Relaxed structures from a DFT study of the gas-phase reaction MoCl5 + SiH(OSiH3)3 → Mo(Si(OSiH3)3)Cl4 + HCl; second reactant: a molecular model of a hydride, surface modeled: silica

They can include metastable forms and fragments. Learned potentials proposed many of the starting structures.

A free molecule (4 Cl, 9 H, 1 Mo, 3 O and 4 Si atoms, doublet), relaxed in ωB97X-D3(BJ):
21
pbc="F F F"
Mo -1.13 -1.428 -1.472
Cl -1.551 -2.338 0.582
Cl 0.518 -2.699 -2.299
Cl -3.109 -2.17 -2.227
Cl -1.243 0.362 -2.877
Si -0.662 -0.413 3.045
H -1.964 -1.027 3.384
H -0.28 0.567 4.089
H 0.396 -1.445 2.927
O -0.78 0.432 1.631
Si -0.545 0.439 0.048
O -0.551 1.98 -0.376
Si -0.034 3.062 -1.516
H 0.443 4.253 -0.773
H 1.085 2.483 -2.296
H -1.159 3.443 -2.398
O 0.78 -0.395 -0.461
Si 2.161 -1.142 0.119
H 1.824 -2.495 0.604
H 2.642 -0.292 1.236
H 3.159 -1.179 -0.968

The reactants' complex (5 Cl, 10 H, 1 Mo, 3 O and 4 Si atoms, doublet), relaxed in ωB97X-D3(BJ):
23
pbc="F F F"
Mo 1.235 2.317 1.255
Cl 2.979 0.926 0.94
Cl 1.219 2.746 -1.021
Cl 1.151 1.739 3.481
Cl -0.87 3.107 1.417
Cl 2.353 4.18 1.683
Si 1.318 -0.26 -2.746
H 1.118 0.877 -3.674
H 1.395 -1.526 -3.515
H 2.556 -0.078 -1.954
O 0.02 -0.403 -1.738
Si -0.859 0.275 -0.575
H -1.412 1.576 -0.932
O 0.1 0.404 0.812
Si 0.173 -0.913 1.888
H -0.021 -2.121 1.05
H 1.503 -0.974 2.509
H -0.918 -0.778 2.873
O -2.059 -0.721 -0.146
Si -2.617 -2.258 -0.36
H -1.643 -3.05 -1.148
H -3.914 -2.192 -1.074
H -2.807 -2.872 0.976
